Relaxed structures from a DFT study of the reaction SiHCl(g) + H* → SiH2Cl* (insertion in a surface bond) at a surface Ge atom next to Si on H-covered Si(001)-2×1

They can include metastable forms and reference structures, such as a clean host or a free molecule. Learned potentials proposed many of the starting structures, and made any amorphous part.

A slab (ClGeH49Si112), relaxed in r2SCAN+rVV10 with the first 64 atoms held:
163
Lattice="15.3748 0 0 0 15.3748 0 0 0 27.5" pbc="T T F"
H 1.922 0.789 6
H 5.766 0.789 6
H 9.609 0.789 6
H 13.453 0.789 6
H 1.922 3.055 6
H 5.766 3.055 6
H 9.609 3.055 6
H 13.453 3.055 6
H 1.922 4.633 6
H 5.766 4.633 6
H 9.609 4.633 6
H 13.453 4.633 6
H 1.922 6.899 6
H 5.766 6.899 6
H 9.609 6.899 6
H 13.453 6.899 6
H 1.922 8.476 6
H 5.766 8.476 6
H 9.609 8.476 6
H 13.453 8.476 6
H 1.922 10.742 6
H 5.766 10.742 6
H 9.609 10.742 6
H 13.453 10.742 6
H 1.922 12.32 6
H 5.766 12.32 6
H 9.609 12.32 6
H 13.453 12.32 6
H 1.922 14.586 6
H 5.766 14.586 6
H 9.609 14.586 6
H 13.453 14.586 6
Si 1.922 1.922 6.968
Si 5.766 1.922 6.968
Si 9.609 1.922 6.968
Si 13.453 1.922 6.968
Si 1.922 5.766 6.968
Si 5.766 5.766 6.968
Si 9.609 5.766 6.968
Si 13.453 5.766 6.968
Si 1.922 9.609 6.968
Si 5.766 9.609 6.968
Si 9.609 9.609 6.968
Si 13.453 9.609 6.968
Si 1.922 13.453 6.968
Si 5.766 13.453 6.968
Si 9.609 13.453 6.968
Si 13.453 13.453 6.968
Si 0 1.922 8.327
Si 3.844 1.922 8.327
Si 7.687 1.922 8.327
Si 11.531 1.922 8.327
Si 0 5.766 8.327
Si 3.844 5.766 8.327
Si 7.687 5.766 8.327
Si 11.531 5.766 8.327
Si 0 9.609 8.327
Si 3.844 9.609 8.327
Si 7.687 9.609 8.327
Si 11.531 9.609 8.327
Si 0 13.453 8.327
Si 3.844 13.453 8.327
Si 7.687 13.453 8.327
Si 11.531 13.453 8.327
Si 3.877 0 9.684
Si 7.653 0 9.684
Si 11.565 0.001 9.682
Si 15.344 0.001 9.682
Si 3.876 3.843 9.682
Si 7.653 3.844 9.685
Si 11.569 3.841 9.677
Si 15.345 3.843 9.681
Si 3.876 7.689 9.687
Si 7.651 7.688 9.687
Si 11.561 7.689 9.685
Si 15.345 7.688 9.685
Si 3.875 11.531 9.685
Si 7.651 11.529 9.688
Si 11.561 11.531 9.683
Si 15.345 11.531 9.684
Si 9.616 3.834 10.947
Si 1.923 0 10.958
Si 9.611 0 10.954
Si 1.923 3.843 10.958
Si 1.923 7.69 10.964
Si 9.605 7.69 10.963
Si 1.923 11.527 10.963
Si 9.607 11.528 10.962
Si 5.764 -0.001 11.128
Si 13.455 0.003 11.121
Si 5.762 3.844 11.127
Si 13.455 3.838 11.117
Si 5.764 7.694 11.135
Si 13.452 7.687 11.121
Si 5.759 11.53 11.132
Si 13.453 11.536 11.117
Si 1.923 1.922 12.274
Si 9.611 1.92 12.273
Si 1.922 5.764 12.274
Si 9.623 5.755 12.259
Si 1.929 9.609 12.287
Si 9.6 9.609 12.291
Si 1.923 13.453 12.273
Si 9.612 13.455 12.27
Si 5.762 1.923 12.53
Si 13.456 1.922 12.524
Si 5.748 5.768 12.529
Si 13.457 5.758 12.513
Si 5.744 9.614 12.547
Si 13.455 9.616 12.514
Si 5.762 13.453 12.533
Si 13.457 13.458 12.519
Si 7.797 5.715 13.727
Si 0.11 1.922 13.767
Si 3.732 1.923 13.772
Si 7.797 1.918 13.766
Si 11.425 1.921 13.764
Si 0.102 5.76 13.757
Si 3.723 5.77 13.782
Si 11.434 5.754 13.758
Si 0.1 9.615 13.76
Si 3.724 9.606 13.811
Si 11.434 9.622 13.762
Si 7.773 9.67 13.783
Si 0.107 13.456 13.763
Si 3.729 13.45 13.773
Si 7.802 13.463 13.762
Si 11.429 13.46 13.758
Ge 8.437 7.677 14.911
Si 0.715 0 14.986
Si 3.123 0 14.989
Si 8.41 0.002 14.987
Si 10.818 0.001 14.985
Si 0.713 3.845 14.986
Si 3.122 3.843 14.993
Si 8.411 3.832 14.989
Si 10.818 3.84 14.988
Si 0.683 7.686 14.973
Si 3.083 7.678 15.006
Si 10.884 7.686 14.98
Si 0.703 11.535 14.986
Si 3.11 11.539 15.007
Si 10.831 11.543 14.984
Si 8.428 11.568 15.009
H 5.966 6.897 15.886
H 0.176 0 16.378
H 3.657 0.001 16.383
H 7.873 0 16.379
H 11.356 0 16.377
H 0.172 3.846 16.378
H 3.655 3.843 16.387
H 11.355 3.845 16.381
H 7.863 3.855 16.378
H 3.537 7.644 16.424
H 0.135 7.681 16.362
H 11.375 7.678 16.389
H 0.155 11.536 16.374
H 11.375 11.544 16.374
H 3.622 11.569 16.406
H 7.927 11.606 16.409
H 8.065 7.598 16.573
Cl 5.888 9.472 16.895
Si 6.511 7.458 17.198

A slab (ClGeH49Si112), relaxed in r2SCAN+rVV10 with the first 64 atoms held:
163
Lattice="15.3748 0 0 0 15.3748 0 0 0 27.5" pbc="T T F"
H 1.922 0.789 6
H 5.766 0.789 6
H 9.609 0.789 6
H 13.453 0.789 6
H 1.922 3.055 6
H 5.766 3.055 6
H 9.609 3.055 6
H 13.453 3.055 6
H 1.922 4.633 6
H 5.766 4.633 6
H 9.609 4.633 6
H 13.453 4.633 6
H 1.922 6.899 6
H 5.766 6.899 6
H 9.609 6.899 6
H 13.453 6.899 6
H 1.922 8.476 6
H 5.766 8.476 6
H 9.609 8.476 6
H 13.453 8.476 6
H 1.922 10.742 6
H 5.766 10.742 6
H 9.609 10.742 6
H 13.453 10.742 6
H 1.922 12.32 6
H 5.766 12.32 6
H 9.609 12.32 6
H 13.453 12.32 6
H 1.922 14.586 6
H 5.766 14.586 6
H 9.609 14.586 6
H 13.453 14.586 6
Si 1.922 1.922 6.968
Si 5.766 1.922 6.968
Si 9.609 1.922 6.968
Si 13.453 1.922 6.968
Si 1.922 5.766 6.968
Si 5.766 5.766 6.968
Si 9.609 5.766 6.968
Si 13.453 5.766 6.968
Si 1.922 9.609 6.968
Si 5.766 9.609 6.968
Si 9.609 9.609 6.968
Si 13.453 9.609 6.968
Si 1.922 13.453 6.968
Si 5.766 13.453 6.968
Si 9.609 13.453 6.968
Si 13.453 13.453 6.968
Si 0 1.922 8.327
Si 3.844 1.922 8.327
Si 7.687 1.922 8.327
Si 11.531 1.922 8.327
Si 0 5.766 8.327
Si 3.844 5.766 8.327
Si 7.687 5.766 8.327
Si 11.531 5.766 8.327
Si 0 9.609 8.327
Si 3.844 9.609 8.327
Si 7.687 9.609 8.327
Si 11.531 9.609 8.327
Si 0 13.453 8.327
Si 3.844 13.453 8.327
Si 7.687 13.453 8.327
Si 11.531 13.453 8.327
Si 3.875 0 9.683
Si 7.655 0 9.683
Si 11.567 0.001 9.682
Si 15.342 0 9.684
Si 3.873 3.842 9.681
Si 7.654 3.844 9.683
Si 11.567 3.843 9.682
Si 15.343 3.843 9.683
Si 3.875 7.688 9.685
Si 7.655 7.688 9.685
Si 11.562 7.689 9.688
Si 15.34 7.688 9.686
Si 3.876 11.531 9.684
Si 7.657 11.53 9.686
Si 11.566 11.53 9.684
Si 15.343 11.531 9.685
Si 1.922 -0.001 10.959
Si 9.612 0.002 10.953
Si 1.921 3.843 10.959
Si 9.612 3.84 10.953
Si 1.921 7.688 10.96
Si 9.606 7.694 10.965
Si 1.922 11.531 10.96
Si 9.613 11.532 10.96
Si 5.764 0 11.123
Si 13.454 -0.001 11.126
Si 5.761 3.837 11.119
Si 13.455 3.841 11.124
Si 5.766 7.69 11.127
Si 13.45 7.69 11.13
Si 5.765 11.532 11.125
Si 13.455 11.532 11.127
Si 1.921 1.921 12.274
Si 9.61 1.921 12.272
Si 1.92 5.766 12.274
Si 9.615 5.763 12.268
Si 1.922 9.61 12.277
Si 9.61 9.615 12.29
Si 1.923 13.452 12.275
Si 9.615 13.457 12.267
Si 5.763 1.92 12.526
Si 13.454 1.921 12.528
Si 5.749 5.758 12.514
Si 13.457 5.762 12.524
Si 5.758 9.611 12.532
Si 13.451 9.614 12.534
Si 5.764 13.455 12.524
Si 13.453 13.453 12.529
Si 7.781 5.713 13.734
Si 7.8 13.458 13.749
Si 0.109 1.921 13.768
Si 3.733 1.921 13.768
Si 7.796 1.912 13.764
Si 11.422 1.92 13.767
Si 0.109 5.765 13.77
Si 3.729 5.764 13.77
Si 11.427 5.758 13.765
Si 0.11 9.61 13.772
Si 3.731 9.61 13.776
Si 11.424 9.624 13.788
Si 7.784 9.661 13.776
Si 0.11 13.452 13.768
Si 3.735 13.452 13.769
Si 11.421 13.45 13.768
Ge 8.429 7.675 14.937
Si 0.718 -0.001 14.988
Si 3.126 -0.001 14.988
Si 0.717 3.842 14.989
Si 3.125 3.841 14.99
Si 8.405 3.826 14.988
Si 10.813 3.84 14.988
Si 0.717 7.687 14.99
Si 3.127 7.687 14.993
Si 10.876 7.682 15.001
Si 0.719 11.533 14.991
Si 3.127 11.533 14.994
Si 10.805 11.545 15.013
Si 8.396 11.566 15.01
Si 8.405 15.369 14.981
Si 10.813 15.373 14.985
H 0.182 -0.001 16.381
H 3.663 0.001 16.381
H 11.347 0 16.379
H 0.181 3.842 16.382
H 3.662 3.843 16.382
H 7.859 3.847 16.376
H 11.346 3.844 16.382
H 0.181 7.685 16.383
H 3.664 7.683 16.386
H 11.382 7.657 16.4
H 0.181 11.533 16.384
H 3.664 11.534 16.386
H 7.807 11.615 16.374
H 11.355 11.563 16.398
H 7.863 15.365 16.372
H 7.928 7.271 16.524
H 6.662 9.22 16.705
Si 7.373 8.305 17.697
Cl 9.144 9.459 17.94

A slab (ClGeH49Si112), relaxed in r2SCAN+rVV10 with the first 64 atoms held:
163
Lattice="15.3748 0 0 0 15.3748 0 0 0 27.5" pbc="T T F"
H 1.922 0.789 6
H 5.766 0.789 6
H 9.609 0.789 6
H 13.453 0.789 6
H 1.922 3.055 6
H 5.766 3.055 6
H 9.609 3.055 6
H 13.453 3.055 6
H 1.922 4.633 6
H 5.766 4.633 6
H 9.609 4.633 6
H 13.453 4.633 6
H 1.922 6.899 6
H 5.766 6.899 6
H 9.609 6.899 6
H 13.453 6.899 6
H 1.922 8.476 6
H 5.766 8.476 6
H 9.609 8.476 6
H 13.453 8.476 6
H 1.922 10.742 6
H 5.766 10.742 6
H 9.609 10.742 6
H 13.453 10.742 6
H 1.922 12.32 6
H 5.766 12.32 6
H 9.609 12.32 6
H 13.453 12.32 6
H 1.922 14.586 6
H 5.766 14.586 6
H 9.609 14.586 6
H 13.453 14.586 6
Si 1.922 1.922 6.968
Si 5.766 1.922 6.968
Si 9.609 1.922 6.968
Si 13.453 1.922 6.968
Si 1.922 5.766 6.968
Si 5.766 5.766 6.968
Si 9.609 5.766 6.968
Si 13.453 5.766 6.968
Si 1.922 9.609 6.968
Si 5.766 9.609 6.968
Si 9.609 9.609 6.968
Si 13.453 9.609 6.968
Si 1.922 13.453 6.968
Si 5.766 13.453 6.968
Si 9.609 13.453 6.968
Si 13.453 13.453 6.968
Si 0 1.922 8.327
Si 3.844 1.922 8.327
Si 7.687 1.922 8.327
Si 11.531 1.922 8.327
Si 0 5.766 8.327
Si 3.844 5.766 8.327
Si 7.687 5.766 8.327
Si 11.531 5.766 8.327
Si 0 9.609 8.327
Si 3.844 9.609 8.327
Si 7.687 9.609 8.327
Si 11.531 9.609 8.327
Si 0 13.453 8.327
Si 3.844 13.453 8.327
Si 7.687 13.453 8.327
Si 11.531 13.453 8.327
Si 3.876 0.001 9.682
Si 7.653 0 9.683
Si 11.566 0.001 9.681
Si 15.345 0.001 9.681
Si 3.875 3.843 9.682
Si 7.655 3.844 9.684
Si 11.567 3.842 9.682
Si 15.343 3.844 9.684
Si 3.876 7.688 9.686
Si 7.654 7.689 9.687
Si 11.561 7.688 9.687
Si 15.342 7.688 9.685
Si 3.875 11.531 9.684
Si 7.655 11.53 9.686
Si 11.563 11.53 9.685
Si 15.343 11.53 9.684
Si 1.923 0.002 10.957
Si 9.611 0.001 10.952
Si 1.922 3.845 10.959
Si 9.613 3.841 10.954
Si 1.922 7.69 10.961
Si 9.607 7.688 10.966
Si 1.922 11.53 10.961
Si 9.61 11.525 10.962
Si 5.763 0 11.124
Si 13.456 0.006 11.119
Si 5.763 3.841 11.123
Si 13.455 3.844 11.124
Si 5.764 7.688 11.13
Si 13.451 7.687 11.127
Si 5.763 11.531 11.125
Si 13.453 11.531 11.125
Si 1.922 1.923 12.273
Si 9.61 1.92 12.272
Si 1.922 5.767 12.275
Si 9.613 5.76 12.272
Si 1.924 9.61 12.281
Si 9.601 9.609 12.294
Si 1.924 13.455 12.272
Si 9.618 13.453 12.266
Si 5.764 1.92 12.527
Si 13.455 1.924 12.526
Si 5.759 5.76 12.524
Si 13.454 5.764 12.527
Si 5.75 9.613 12.534
Si 13.452 9.609 12.528
Si 5.757 13.453 12.523
Si 13.462 13.461 12.515
Si 7.794 5.733 13.747
Si 7.796 13.465 13.748
Si 0.11 1.923 13.767
Si 3.733 1.923 13.768
Si 7.797 1.911 13.764
Si 11.423 1.925 13.764
Si 0.109 5.767 13.768
Si 3.732 5.768 13.771
Si 11.425 5.765 13.769
Si 0.106 9.609 13.768
Si 3.729 9.614 13.788
Si 7.773 9.597 13.781
Si 11.424 9.605 13.78
Si 0.11 13.457 13.763
Si 3.73 13.453 13.772
Si 11.438 13.471 13.754
Si 8.469 11.526 14.946
Si 0.717 0.002 14.986
Si 3.125 0.002 14.988
Si 10.818 0.005 14.985
Si 0.717 3.845 14.987
Si 3.126 3.845 14.988
Si 8.402 3.829 14.983
Si 10.81 3.843 14.987
Si 0.716 7.687 14.99
Si 3.126 7.687 15
Ge 8.4 7.655 15.034
Si 10.842 7.681 15.007
Si 0.707 11.535 14.983
Si 3.112 11.539 15
Si 10.864 11.553 14.986
Si 8.41 15.369 14.984
H 7.822 12.016 16.331
H 0.179 -0.001 16.379
H 3.66 0.002 16.382
H 0.181 3.843 16.38
H 3.661 3.843 16.382
H 7.862 3.839 16.375
H 11.346 3.838 16.381
H 0.174 7.686 16.381
H 3.656 7.679 16.394
H 11.389 7.677 16.394
H 0.164 11.539 16.374
H 3.621 11.557 16.4
H 11.361 11.57 16.392
H 7.871 15.356 16.377
H 11.354 15.372 16.378
H 7.837 7.605 16.457
Si 8.153 10.532 17.23
Cl 6.095 10.035 17.293
H 8.191 11.65 18.249
